Relaxed structures from a DFT study of these cases:
- methoxo(methyl)bis(methylcyclopentadienyl)hafnium adsorbed on a full inhibitor layer of butylphosphonic acid (bound by BuPO3H2 + OH* → PC4H10O3* + H2O; 3.4 per nm²) on amorphous SiO2 with 4.1 OH per nm²
- the reaction [C4H9O3P]H* + Hf(MeCp)2Me(OMe) → [C4H9O3P]Hf(MeCp)2(OMe)* + CH4 (Hf(MeCp)2Me(OMe) = methoxo(methyl)bis(methylcyclopentadienyl)hafnium) at a full inhibitor layer of butylphosphonic acid (bound by BuPO3H2 + OH* → PC4H10O3* + H2O; 3.4 per nm²) on amorphous SiO2 with 4.1 OH per nm²
- the reaction O-H* + Hf(MeCp)2Me(OMe) → O-Hf(MeCp)2Me* + MeOH (Hf(MeCp)2Me(OMe) = methoxo(methyl)bis(methylcyclopentadienyl)hafnium) at a full inhibitor layer of butylphosphonic acid (bound by BuPO3H2 + OH* → PC4H10O3* + H2O; 3.4 per nm²) on amorphous SiO2 with 4.1 OH per nm²
- the reaction O-H* + Hf(MeCp)2Me(OMe) → O-Hf(MeCp)2(OMe)* + CH4 (Hf(MeCp)2Me(OMe) = methoxo(methyl)bis(methylcyclopentadienyl)hafnium) at a full inhibitor layer of butylphosphonic acid (bound by BuPO3H2 + OH* → PC4H10O3* + H2O; 3.4 per nm²) on amorphous SiO2 with 4.1 OH per nm²
- methoxo(methyl)bis(methylcyclopentadienyl)hafnium adsorbed on a full inhibitor layer of butylphosphonic acid (bound by BuPO3H2 + OH* → PC4H10O3* + H2O; 3.4 per nm²), less one molecule per cell, on amorphous SiO2 with 4.1 OH per nm²
- the reaction [C4H9O3P]H* + Hf(MeCp)2Me(OMe) → [C4H9O3P]Hf(MeCp)2(OMe)* + CH4 (Hf(MeCp)2Me(OMe) = methoxo(methyl)bis(methylcyclopentadienyl)hafnium) at a full inhibitor layer of butylphosphonic acid (bound by BuPO3H2 + OH* → PC4H10O3* + H2O; 3.4 per nm²), less one molecule per cell, on amorphous SiO2 with 4.1 OH per nm²
- the reaction O-H* + Hf(MeCp)2Me(OMe) → O-Hf(MeCp)2(OMe)* + CH4 (Hf(MeCp)2Me(OMe) = methoxo(methyl)bis(methylcyclopentadienyl)hafnium) at a full inhibitor layer of butylphosphonic acid (bound by BuPO3H2 + OH* → PC4H10O3* + H2O; 3.4 per nm²), less one molecule per cell, on amorphous SiO2 with 4.1 OH per nm²
- the reaction O-H* + Hf(MeCp)2Me(OMe) → O-Hf(MeCp)2Me* + MeOH (Hf(MeCp)2Me(OMe) = methoxo(methyl)bis(methylcyclopentadienyl)hafnium) at a full inhibitor layer of butylphosphonic acid (bound by BuPO3H2 + OH* → PC4H10O3* + H2O; 3.4 per nm²), less one molecule per cell, on amorphous SiO2 with 4.1 OH per nm²

They can include metastable forms and reference structures, such as a clean host or a free molecule. Learned potentials proposed many of the starting structures, and made any amorphous part.

A slab (C30H68HfO69P4Si29), relaxed in r2SCAN+rVV10 with the first 34 atoms held:
201
Lattice="12.0481 0 0 -0.1842 12.0409 0 0 0 32.5" pbc="T T F"
H 6.495 8.504 6
H 1.397 2.37 6.221
H 5.891 4.253 6.189
H 11.44 11.547 6.236
O 0.269 11.591 6.618
O 0.771 2.226 6.933
O 8.161 3.645 7.092
H 10.633 4.226 7.212
Si 6.606 3.958 7.436
Si 6.571 8.685 7.449
Si 0.771 0.764 7.654
O 7.192 10.182 7.744
H 2.94 4.14 7.884
Si 9.444 3.98 8.027
O 5.941 2.668 8.148
O 7.549 7.546 8.092
O 5.076 8.57 8.086
O 2.237 0.405 8.21
O 6.488 5.182 8.481
O 9.145 0.083 8.704
O 11.695 0.874 8.784
O 9.067 5.368 8.81
O 3.884 10.753 8.875
O 9.703 2.679 8.951
Si 7.654 6.183 8.968
Si 7.948 10.878 9.001
Si 3.326 0.06 9.347
Si 10.2 1.178 9.301
Si 4.285 9.267 9.312
O 8.806 9.659 9.647
O 2.968 8.441 9.835
O 6.863 11.426 10.101
O 5.329 9.28 10.562
O 2.308 11.819 10.685
Si 3.005 4.298 9.327
O 3.003 5.893 9.456
O 4.469 1.166 9.66
Si 5.353 2.522 9.658
O 4.374 3.752 9.986
O 1.799 3.587 10.143
O 7.326 6.449 10.526
Si 2.858 7.021 10.571
O 6.524 2.648 10.784
O 10.329 1.104 10.903
Si 9.183 9.482 11.221
O 1.418 6.796 11.284
O 11.724 3.292 11.528
O 10.667 10.014 11.496
O 4.144 7.026 11.569
Si 1.294 3.311 11.661
Si 7.083 11.497 11.708
O 9.026 3.181 11.774
O 9.005 7.974 11.75
Si 10.448 2.383 11.905
Si 4.981 8.387 11.918
Si 7.585 2.458 11.988
Si 7.682 7.06 11.974
Si 2 0.285 12.134
O 7.911 0.883 12.057
O 8.168 10.378 12.106
O 1.949 1.918 12.21
O 0.312 11.812 12.344
O 6.417 7.94 12.519
O 1.707 4.569 12.629
Si 1.187 6.11 12.739
O 5.836 11.314 12.719
Si 11.419 10.601 12.795
O 3.996 9.237 12.877
O 8.029 5.916 13.046
O 11.71 6.127 13.313
O 0.243 9.355 13.338
O 2.73 11.595 13.259
O 10.77 1.821 13.374
O 7.024 2.829 13.48
O 1.937 7.169 13.737
O 10.367 11.243 13.882
H 5.64 4.374 14.013
Si 3.363 10.268 13.959
O 5.265 5.224 14.296
Si 10.275 0.727 14.429
Si 1.139 8.464 14.355
Si 5.926 11.322 14.378
Si 8.567 5.604 14.541
H 7.982 10.42 14.524
O 9.209 4.131 14.585
O 8.721 1.008 14.724
Si 7.367 1.895 14.801
O 6.177 0.812 14.865
Si 11.317 6.454 14.869
O 2.277 9.478 14.887
O 7.103 10.359 14.909
O 4.54 10.729 14.944
O 9.724 6.68 14.978
H 5.741 7.961 14.997
O 0.058 7.801 15.376
H 9.53 3.931 15.517
H 4.148 7.396 15.508
O 7.347 5.794 15.605
P 5.764 5.722 15.723
O 11.136 0.964 15.78
O 11.862 5.211 15.775
C 5.208 7.416 15.78
O 7.334 2.805 16.144
H 11.407 10.302 16.222
H 0.845 11.169 16.6
H 7.48 8.549 16.748
O 5.325 4.898 16.866
O 10.031 3.98 17.019
H 5.001 9.111 17.05
C -0.122 10.86 17.008
C 5.413 8.101 17.137
P 11.14 0.305 17.235
P 11.373 4.603 17.172
H 5.13 3.261 17.398
O 9.534 11.801 17.515
P 6.963 2.267 17.617
O 0.442 3.626 17.603
C 6.869 8.201 17.587
H 8.867 0.319 17.662
O 5.398 2.341 17.662
O 7.472 0.884 17.811
H 0.123 2.665 17.802
H 10.699 6.749 17.822
H 7.242 7.206 17.856
H 4.827 7.58 17.9
H 0.36 8.985 17.903
H 2.648 11.193 17.887
O 11.693 1.3 18.192
H 0.357 6.479 18.152
C 0.054 9.978 18.247
C 11.411 6.032 18.25
H 2.783 9.496 18.349
H 7.186 4.422 18.541
H 6.718 10.165 18.492
H 8.672 3.477 18.687
H 11.13 9.847 18.733
C 2.507 10.49 18.713
C 7.588 3.437 18.799
C 7.032 9.154 18.763
H 8.075 9.212 19.084
C 1.081 10.497 19.249
H 3.22 10.767 19.492
H 6.435 8.83 19.619
H 0.806 11.502 19.579
C 11.076 5.788 19.719
H 10.127 5.249 19.803
H 2.606 1.067 19.889
H 1.191 3.324 19.903
H 10.188 7.716 20.027
H 1.033 9.872 20.144
H 10.495 11.785 20.133
C 7.178 3.014 20.215
H 11.844 5.151 20.17
H 10.919 2.397 20.305
H 6.092 2.884 20.271
H 11.911 7.672 20.332
H 7.625 2.04 20.443
C 10.982 7.11 20.478
C 2.616 1.808 20.674
C 1.856 3.001 20.687
H 9 11.599 21.039
H 7.133 4.987 21.063
C 10.084 11.721 21.138
H 8.696 4.185 21.179
C 7.617 4.025 21.266
C 10.864 2.188 21.364
H 10.475 10.822 21.618
H 5.267 0.733 21.662
C 10.583 0.913 21.917
C 3.388 1.747 21.859
C 2.149 3.687 21.888
C 10.713 6.94 21.966
H 9.804 6.359 22.14
H 3.717 11.72 22.05
C 4.34 0.661 22.238
H 1.729 4.63 22.207
H 11.223 4.167 22.336
H 0.757 9.673 22.314
C 11.016 3.113 22.433
O 1.107 11.696 22.442
Hf 0.934 1.57 22.543
H 11.541 6.425 22.46
H 10.591 7.906 22.457
C 3.086 2.91 22.61
C 7.293 3.554 22.676
H 6.221 3.373 22.788
H 7.82 2.624 22.9
C 0.762 10.49 23.047
H 4.6 0.719 23.296
C 10.615 1.049 23.323
H 7.591 4.291 23.424
H 11.819 10.526 23.518
C 10.87 2.407 23.641
H 3.498 3.152 23.578
H 1.489 10.235 23.826
H 10.471 0.251 24.038
H 10.954 2.818 24.634
C 1.468 1.648 24.732
H 2.474 1.238 24.875
H 1.458 2.64 25.193
H 0.776 1.021 25.305

A slab (C16H48O68P4Si29), relaxed in r2SCAN+rVV10 with the first 34 atoms held:
165
Lattice="12.0481 0 0 -0.1842 12.0409 0 0 0 30" pbc="T T F"
H 6.495 8.504 6
H 1.397 2.37 6.221
H 5.891 4.253 6.189
H 11.44 11.547 6.236
O 0.269 11.591 6.618
O 0.771 2.226 6.933
O 8.161 3.645 7.092
H 10.633 4.226 7.212
Si 6.606 3.958 7.436
Si 6.571 8.685 7.449
Si 0.771 0.764 7.654
O 7.192 10.182 7.744
H 2.94 4.14 7.884
Si 9.444 3.98 8.027
O 5.941 2.668 8.148
O 7.549 7.546 8.092
O 5.076 8.57 8.086
O 2.237 0.405 8.21
O 6.488 5.182 8.481
O 9.145 0.083 8.704
O 11.695 0.874 8.784
O 9.067 5.368 8.81
O 3.884 10.753 8.875
O 9.703 2.679 8.951
Si 7.654 6.183 8.968
Si 7.948 10.878 9.001
Si 3.326 0.06 9.346
Si 10.2 1.178 9.301
Si 4.285 9.267 9.312
O 8.806 9.659 9.647
O 2.968 8.441 9.835
O 6.863 11.426 10.101
O 5.329 9.28 10.562
O 2.308 11.819 10.685
Si 3.002 4.297 9.327
O 3.001 5.893 9.457
O 4.47 1.165 9.66
Si 5.352 2.521 9.659
O 4.372 3.75 9.986
O 1.795 3.588 10.145
O 7.327 6.449 10.526
Si 2.858 7.021 10.572
O 6.525 2.65 10.783
O 10.33 1.102 10.904
Si 9.185 9.483 11.221
O 1.419 6.801 11.288
O 11.724 3.285 11.54
O 10.668 10.017 11.492
O 4.145 7.025 11.569
Si 1.294 3.311 11.664
O 9.008 7.975 11.749
Si 7.083 11.494 11.708
O 9.029 3.174 11.779
Si 10.45 2.373 11.916
Si 4.981 8.387 11.917
Si 7.587 2.456 11.985
Si 7.684 7.061 11.973
Si 2 0.286 12.134
O 7.91 0.88 12.056
O 8.168 10.377 12.106
O 1.954 1.919 12.211
O 0.312 11.815 12.345
O 6.418 7.941 12.517
O 1.704 4.571 12.63
Si 1.185 6.113 12.741
O 5.835 11.31 12.716
Si 11.422 10.599 12.792
O 3.992 9.236 12.874
O 8.033 5.919 13.046
O 11.707 6.138 13.31
O 0.252 9.353 13.325
O 2.731 11.596 13.257
O 10.769 1.808 13.385
O 7.021 2.824 13.477
O 1.935 7.168 13.742
O 10.369 11.23 13.884
H 5.701 4.338 13.996
Si 3.361 10.268 13.956
O 5.285 5.172 14.273
Si 10.274 0.711 14.441
Si 1.138 8.468 14.354
Si 5.925 11.317 14.376
Si 8.568 5.606 14.543
H 7.983 10.418 14.529
O 9.205 4.132 14.587
O 8.717 0.998 14.725
Si 7.366 1.887 14.797
O 6.174 0.807 14.862
Si 11.319 6.46 14.87
H 5.729 7.951 14.941
O 2.275 9.482 14.887
O 7.1 10.351 14.905
O 4.539 10.725 14.941
O 9.727 6.678 14.985
H 4.124 7.355 15.375
O 0.052 7.813 15.375
H 9.539 3.939 15.519
O 7.34 5.803 15.6
P 5.756 5.717 15.689
C 5.168 7.4 15.701
O 11.124 0.926 15.801
O 11.889 5.222 15.765
O 7.325 2.805 16.133
H 11.365 10.235 16.395
H 0.793 11.159 16.662
H 7.372 8.557 16.767
O 5.308 4.924 16.852
H 4.87 9.099 16.948
O 10.046 4.01 17.008
C 5.292 8.097 17.061
C -0.155 10.863 17.12
P 11.413 4.58 17.151
P 11.082 0.301 17.275
H 5.138 3.337 17.372
O 0.466 3.562 17.52
O 9.471 11.783 17.509
P 6.946 2.295 17.612
C 6.723 8.218 17.58
H 8.817 0.306 17.671
O 5.386 2.417 17.668
O 7.418 0.904 17.832
H 0.104 2.636 17.798
H 4.675 7.57 17.796
H 2.626 11.289 17.848
H 10.9 6.764 17.881
H 7.091 7.231 17.884
H 0.389 9.071 18.15
O 11.58 1.324 18.23
C 11.517 5.956 18.292
H 0.506 6.306 18.277
H 7.434 4.482 18.362
C 0.079 10.086 18.422
H 6.535 10.201 18.433
H 2.834 9.654 18.475
H 8.715 3.334 18.747
C 6.822 9.194 18.744
C 2.541 10.673 18.745
C 7.633 3.479 18.751
H 11.176 9.986 18.954
H 7.842 9.25 19.131
C 1.137 10.699 19.339
H 3.277 11.053 19.456
H 6.167 8.896 19.567
H 0.854 11.726 19.587
H 10.04 5.264 19.696
C 11.072 5.626 19.714
H 5.967 3.507 20.129
H 11.686 4.811 20.112
C 7.04 3.293 20.151
H 10.537 7.641 20.231
H 1.134 10.138 20.279
H 7.144 2.247 20.462
C 11.173 6.843 20.629
H 0.152 7.226 20.599
H 7.653 5.233 20.847
H 8.79 3.947 21.211
C 7.722 4.189 21.178
H 9.743 6.186 22.119
C 10.776 6.534 22.065
H 11.412 5.752 22.486
C 7.119 4.047 22.569
H 6.057 4.306 22.563
H 10.865 7.415 22.701
H 7.208 3.018 22.928
H 7.617 4.697 23.29

A slab (C16H48O68P4Si29), relaxed in r2SCAN+rVV10 with the first 34 atoms held:
165
Lattice="12.0481 0 0 -0.1842 12.0409 0 0 0 30" pbc="T T F"
H 6.495 8.504 6
H 1.397 2.37 6.221
H 5.891 4.253 6.189
H 11.44 11.547 6.236
O 0.269 11.591 6.618
O 0.771 2.226 6.933
O 8.161 3.645 7.092
H 10.633 4.226 7.212
Si 6.606 3.958 7.436
Si 6.571 8.685 7.449
Si 0.771 0.764 7.654
O 7.192 10.182 7.744
H 2.94 4.14 7.884
Si 9.444 3.98 8.027
O 5.941 2.668 8.148
O 7.549 7.546 8.092
O 5.076 8.57 8.086
O 2.237 0.405 8.21
O 6.488 5.182 8.481
O 9.145 0.083 8.704
O 11.695 0.874 8.784
O 9.067 5.368 8.81
O 3.884 10.753 8.875
O 9.703 2.679 8.951
Si 7.654 6.183 8.968
Si 7.948 10.878 9.001
Si 3.326 0.06 9.346
Si 10.2 1.178 9.301
Si 4.285 9.267 9.312
O 8.806 9.659 9.647
O 2.968 8.441 9.835
O 6.863 11.426 10.101
O 5.329 9.28 10.562
O 2.308 11.819 10.685
Si 3.004 4.299 9.329
O 3.004 5.894 9.462
O 4.47 1.164 9.66
Si 5.354 2.52 9.662
O 4.373 3.748 9.986
O 1.794 3.598 10.149
O 7.318 6.459 10.52
Si 2.855 7.023 10.576
O 6.516 2.639 10.802
O 10.331 1.099 10.902
Si 9.189 9.48 11.217
O 1.416 6.804 11.291
O 11.715 3.285 11.534
O 10.672 10.023 11.473
O 4.141 7.029 11.576
Si 1.284 3.317 11.664
O 9.011 7.973 11.744
Si 7.086 11.484 11.711
O 9.022 3.167 11.789
Si 10.446 2.368 11.916
Si 4.983 8.389 11.916
Si 7.587 2.436 11.999
Si 7.681 7.067 11.966
Si 2.006 0.295 12.133
O 7.927 0.865 12.053
O 8.17 10.365 12.107
O 1.951 1.927 12.208
O 0.323 11.815 12.344
O 6.416 7.941 12.523
O 1.677 4.576 12.639
Si 1.164 6.119 12.744
O 5.85 11.308 12.737
Si 11.434 10.591 12.774
O 3.989 9.244 12.866
O 8.039 5.915 13.021
O 11.681 6.167 13.305
O 0.264 9.335 13.279
O 2.75 11.619 13.256
O 10.771 1.802 13.382
O 7.032 2.768 13.505
O 1.927 7.161 13.751
H 5.684 4.255 13.874
Si 3.365 10.281 13.947
O 10.393 11.211 13.878
O 5.308 5.121 14.11
Si 1.132 8.471 14.339
Si 10.315 0.69 14.443
Si 5.944 11.28 14.397
Si 8.537 5.63 14.533
H 7.976 10.326 14.504
O 9.177 4.164 14.593
O 8.758 0.955 14.746
Si 7.405 1.839 14.828
H 4.506 7.457 14.763
O 6.219 0.756 14.927
Si 11.286 6.493 14.864
O 2.261 9.501 14.86
O 7.107 10.293 14.913
O 4.543 10.707 14.947
O 9.691 6.704 14.991
O 0.03 7.843 15.361
H 9.557 3.92 15.497
O 7.259 5.869 15.538
P 5.689 5.593 15.577
O 11.219 0.908 15.764
O 11.861 5.262 15.756
C 4.875 7.184 15.754
H 5.618 7.934 16.041
O 7.414 2.767 16.148
H 0.789 11.032 16.305
O 5.313 4.64 16.638
H 3.113 6.23 16.568
H 3.08 7.989 16.611
H 11.368 10.109 16.623
C 3.723 7.118 16.767
O 10.183 3.751 16.904
P 11.464 4.485 17.092
C 0.012 10.839 17.052
P 11.322 0.319 17.247
H 5.215 3.128 17.397
O 0.642 3.6 17.395
P 7.158 2.431 17.694
H 0.381 2.634 17.688
O 9.724 11.887 17.658
O 5.599 2.315 17.812
H 2.701 10.669 17.787
H 9.127 0.481 17.856
H 7.673 4.732 17.864
O 7.823 1.177 18.116
O 11.986 1.324 18.117
H 10.483 6.372 18.12
H 0.197 6.436 18.172
C 4.177 7.107 18.225
C 11.382 5.78 18.33
H 0.773 9.234 18.264
C 0.66 10.321 18.344
H 4.987 6.384 18.352
H 2.107 0.005 18.549
H 4.582 8.092 18.481
C 7.688 3.901 18.571
C 2.022 10.959 18.6
H 8.731 3.73 18.84
H 2.673 5.733 18.953
H 2.189 7.433 19.026
C 3.03 6.746 19.158
H -0.004 10.496 19.198
H 5.798 4.377 19.498
C 6.84 4.232 19.798
C 11.371 5.265 19.768
H 7.37 6.312 19.763
H 10.546 4.557 19.906
C 2.619 10.562 19.942
H 0.242 4.702 19.955
H 2.719 9.478 20.031
H 3.608 11.001 20.078
H 3.328 6.795 20.207
H 6.846 3.394 20.503
C 7.346 5.493 20.491
H 10.328 6.965 20.572
H 0.026 7.102 20.628
H 8.382 5.339 20.811
C 11.245 6.401 20.776
H 1.985 10.904 20.764
H 5.46 6.081 21.375
C 6.49 5.89 21.684
C 11.238 5.902 22.214
H 6.866 6.793 22.165
H 6.467 5.095 22.433
H 10.401 5.222 22.389
H 0.109 5.357 22.443
H 11.152 6.726 22.923
